Relaxed surfaces of BaHgSe2 (Pmc21)

Miller indices refer to the conventional cell with roughly a = 4.4 Å, b = 14.9 Å, c = 7.6 Å. A slab's termination, or an adsorbate's site, needn't be the most stable one. Unless it was free, the lattice is the bulk crystal's, which may come from another functional.

A (120) slab (8 Ba, 8 Hg and 16 Se atoms), relaxed in r2SCAN+rVV10 with the first 10 atoms held:
32
Lattice="7.6071 0 0 0 17.2854 0 0 0 23.1922" pbc="T T F"
Ba 0.006 0.915 10.833
Hg 7.566 5.167 10.792
Ba 1.376 9.464 10.778
Hg 1.225 13.873 10.829
Se 6.764 15.048 11.519
Se 2.961 6.668 11.673
Ba 3.81 3.515 12.359
Hg 5.029 7.843 12.363
Ba 5.179 12.252 12.414
Hg 3.762 16.548 12.4
Se 2.91 8.703 7.938
Ba 3.898 5.851 8.738
Hg 4.855 9.933 8.766
Ba 5.092 14.236 8.869
Hg 3.897 1.283 9.407
Se 5.584 3.061 9.44
Se 6.643 11.502 9.459
Se 2.682 16.445 9.567
Se 6.579 7.26 9.792
Se 2.917 12.341 9.88
Se 1.737 3.511 9.954
Se 5.54 0.919 13.239
Se 6.721 9.374 13.312
Se 2.776 14.455 13.4
Se 6.486 5.27 13.625
Se 2.84 10.214 13.733
Se 1.781 1.369 13.752
Hg 0.093 3.147 13.785
Ba 1.289 7.479 14.323
Hg 1.052 11.782 14.427
Ba 0.095 15.865 14.454
Se 6.713 13.012 15.254

A (120) slab with O added as an adsorbate (8 Ba, 8 Hg, 1 O and 16 Se atoms), relaxed in r2SCAN+rVV10 with the first 17 atoms held:
33
Lattice="7.6071 0 0 0 17.2854 0 0 0 23.1922" pbc="T T F"
Se 2.91 8.703 6.688
Ba 3.898 5.851 7.488
Hg 4.855 9.933 7.516
Ba 5.092 14.236 7.619
Hg 3.897 1.283 8.157
Se 5.584 3.061 8.19
Se 6.643 11.502 8.209
Se 2.682 16.445 8.317
Se 6.579 7.26 8.542
Se 2.917 12.341 8.63
Se 1.737 3.511 8.704
Hg 7.566 5.167 9.542
Ba 1.376 9.464 9.528
Ba 0.006 0.915 9.583
Hg 1.225 13.873 9.579
Se 6.764 15.048 10.269
Se 2.961 6.668 10.423
Hg 5.123 7.941 10.887
Ba 3.904 3.463 11.125
Ba 5.146 12.222 11.414
Hg 3.955 16.336 11.897
Se 6.777 9.393 12.101
Se 5.61 0.891 12.159
Se 2.677 14.279 12.321
Se 6.485 5.245 12.359
Se 1.798 1.349 12.506
Hg 0.182 3.175 12.58
Se 2.917 10.069 12.603
Ba 1.281 7.376 13.055
O 6.341 13.582 13.234
Ba 0.016 15.741 13.279
Hg 1.261 11.561 13.638
Se 7.043 12.868 14.728

A (120) slab with O added as an adsorbate (8 Ba, 8 Hg, 1 O and 16 Se atoms), relaxed in r2SCAN+rVV10 with the first 17 atoms held:
33
Lattice="7.6071 0 0 0 17.2854 0 0 0 23.1922" pbc="T T F"
Se 2.91 8.703 6.688
Ba 3.898 5.851 7.488
Hg 4.855 9.933 7.516
Ba 5.092 14.236 7.619
Hg 3.897 1.283 8.157
Se 5.584 3.061 8.19
Se 6.643 11.502 8.209
Se 2.682 16.445 8.317
Se 6.579 7.26 8.542
Se 2.917 12.341 8.63
Se 1.737 3.511 8.704
Hg 7.566 5.167 9.542
Ba 1.376 9.464 9.528
Ba 0.006 0.915 9.583
Hg 1.225 13.873 9.579
Se 6.764 15.048 10.269
Se 2.961 6.668 10.423
Hg 5.111 7.945 10.885
Ba 3.931 3.497 11.121
Ba 5.092 12.172 11.25
Hg 4.025 16.372 11.898
Se 5.645 0.953 12.145
Se 6.756 9.422 12.078
Se 6.529 5.284 12.349
Se 2.781 14.291 12.294
Se 1.852 1.396 12.494
Se 2.912 10.117 12.516
Hg 0.223 3.21 12.57
Ba 1.304 7.438 13.076
Hg 1.123 11.646 13.319
Ba 0.124 15.845 13.302
Se 6.694 12.752 14.266
O 7.15 14.27 15.012

A (120) slab with S added as an adsorbate (8 Ba, 8 Hg, 1 S and 16 Se atoms), relaxed in r2SCAN+rVV10 with the first 17 atoms held:
33
Lattice="7.6071 0 0 0 17.2854 0 0 0 23.1922" pbc="T T F"
Se 2.91 8.703 6.688
Ba 3.898 5.851 7.488
Hg 4.855 9.933 7.516
Ba 5.092 14.236 7.619
Hg 3.897 1.283 8.157
Se 5.584 3.061 8.19
Se 6.643 11.502 8.209
Se 2.682 16.445 8.317
Se 6.579 7.26 8.542
Se 2.917 12.341 8.63
Se 1.737 3.511 8.704
Hg 7.566 5.167 9.542
Ba 1.376 9.464 9.528
Ba 0.006 0.915 9.583
Hg 1.225 13.873 9.579
Se 6.764 15.048 10.269
Se 2.961 6.668 10.423
Hg 5.104 7.953 10.91
Ba 3.927 3.482 11.115
Ba 5.085 12.169 11.301
Hg 4.046 16.353 11.907
Se 6.766 9.42 12.081
Se 5.656 0.941 12.167
Se 2.713 14.318 12.232
Se 6.5 5.261 12.363
Se 1.839 1.378 12.49
Se 2.838 10.109 12.518
Hg 0.214 3.2 12.573
Ba 1.269 7.402 13.06
Ba 0.109 15.848 13.295
Hg 1.306 11.72 13.589
S 5.634 13.702 13.986
Se 7.484 13.117 15.09

A (120) slab with S added as an adsorbate (8 Ba, 8 Hg, 1 S and 16 Se atoms), relaxed in r2SCAN+rVV10 with the first 17 atoms held:
33
Lattice="7.6071 0 0 0 17.2854 0 0 0 23.1922" pbc="T T F"
Se 2.91 8.703 6.688
Ba 3.898 5.851 7.488
Hg 4.855 9.933 7.516
Ba 5.092 14.236 7.619
Hg 3.897 1.283 8.157
Se 5.584 3.061 8.19
Se 6.643 11.502 8.209
Se 2.682 16.445 8.317
Se 6.579 7.26 8.542
Se 2.917 12.341 8.63
Se 1.737 3.511 8.704
Hg 7.566 5.167 9.542
Ba 1.376 9.464 9.528
Ba 0.006 0.915 9.583
Hg 1.225 13.873 9.579
Se 6.764 15.048 10.269
Se 2.961 6.668 10.423
Hg 5.104 7.951 10.902
Ba 3.94 3.482 11.116
Ba 5.075 12.141 11.262
Hg 4.096 16.347 11.974
Se 6.759 9.417 12.08
Se 5.681 0.951 12.195
Se 2.753 14.313 12.243
Se 6.512 5.263 12.366
Se 1.859 1.384 12.488
Se 2.788 10.148 12.546
Hg 0.235 3.207 12.58
Ba 1.271 7.407 13.068
Ba 0.155 15.856 13.304
Hg 1.269 11.772 13.606
Se 5.564 13.68 14.074
S 7.574 13.206 14.99

A (120) slab with S added as an adsorbate (8 Ba, 8 Hg, 1 S and 16 Se atoms), relaxed in r2SCAN+rVV10 with the first 17 atoms held:
33
Lattice="7.6071 0 0 0 17.2854 0 0 0 23.1922" pbc="T T F"
Se 2.91 8.703 6.688
Ba 3.898 5.851 7.488
Hg 4.855 9.933 7.516
Ba 5.092 14.236 7.619
Hg 3.897 1.283 8.157
Se 5.584 3.061 8.19
Se 6.643 11.502 8.209
Se 2.682 16.445 8.317
Se 6.579 7.26 8.542
Se 2.917 12.341 8.63
Se 1.737 3.511 8.704
Hg 7.566 5.167 9.542
Ba 1.376 9.464 9.528
Ba 0.006 0.915 9.583
Hg 1.225 13.873 9.579
Se 6.764 15.048 10.269
Se 2.961 6.668 10.423
Hg 5.092 7.9 10.796
Ba 3.967 3.534 11.115
Ba 5.045 12.261 11.391
Hg 4.074 16.458 11.893
Se 6.713 9.377 12.031
Se 5.718 1.007 12.189
Se 6.619 5.326 12.28
Se 2.77 14.425 12.288
Se 1.898 1.412 12.489
Hg 0.295 3.256 12.537
Se 2.766 10.24 12.478
Ba 0.161 15.917 13.249
Ba 1.419 7.483 13.29
Hg 0.992 11.769 13.299
Se 6.698 13.097 14.08
S 6.607 8.941 14.183

A (120) slab with S added as an adsorbate (8 Ba, 8 Hg, 1 S and 16 Se atoms), relaxed in r2SCAN+rVV10 with the first 17 atoms held:
33
Lattice="7.6071 0 0 0 17.2854 0 0 0 23.1922" pbc="T T F"
Se 2.91 8.703 6.688
Ba 3.898 5.851 7.488
Hg 4.855 9.933 7.516
Ba 5.092 14.236 7.619
Hg 3.897 1.283 8.157
Se 5.584 3.061 8.19
Se 6.643 11.502 8.209
Se 2.682 16.445 8.317
Se 6.579 7.26 8.542
Se 2.917 12.341 8.63
Se 1.737 3.511 8.704
Hg 7.566 5.167 9.542
Ba 1.376 9.464 9.528
Ba 0.006 0.915 9.583
Hg 1.225 13.873 9.579
Se 6.764 15.048 10.269
Se 2.961 6.668 10.423
Hg 5.101 7.909 10.879
Ba 3.797 3.548 11.211
Ba 5.017 12.133 11.404
Hg 3.628 16.174 11.578
Se 5.34 0.745 11.731
Se 6.717 9.372 12.06
Se 6.564 5.2 12.282
Se 1.719 1.251 12.385
Se 2.5 14.196 12.43
Se 2.723 10.163 12.617
Hg 0.009 3.005 12.786
Ba 1.255 7.409 13.067
Hg 0.886 11.674 13.339
Ba 7.454 15.948 13.332
S 5.484 1.394 13.837
Se 6.596 13.01 14.129

A (120) slab (8 Ba, 8 Hg and 16 Se atoms), relaxed in r2SCAN+rVV10 with the first 17 atoms held:
32
Lattice="7.6071 0 0 0 17.2854 0 0 0 23.1922" pbc="T T F"
Se 2.91 8.703 6.688
Ba 3.898 5.851 7.488
Hg 4.855 9.933 7.516
Ba 5.092 14.236 7.619
Hg 3.897 1.283 8.157
Se 5.584 3.061 8.19
Se 6.643 11.502 8.209
Se 2.682 16.445 8.317
Se 6.579 7.26 8.542
Se 2.917 12.341 8.63
Se 1.737 3.511 8.704
Hg 7.566 5.167 9.542
Ba 1.376 9.464 9.528
Ba 0.006 0.915 9.583
Hg 1.225 13.873 9.579
Se 6.764 15.048 10.269
Se 2.961 6.668 10.423
Hg 5.103 7.923 10.893
Ba 3.962 3.512 11.111
Ba 5.122 12.153 11.365
Hg 4.089 16.416 11.882
Se 6.752 9.363 12.072
Se 5.716 0.981 12.19
Se 2.81 14.366 12.285
Se 6.551 5.276 12.376
Se 1.9 1.399 12.492
Hg 0.272 3.221 12.569
Se 2.812 10.182 12.556
Ba 1.322 7.442 13.086
Ba 0.193 15.875 13.22
Hg 1.029 11.746 13.271
Se 6.739 13.053 14.093
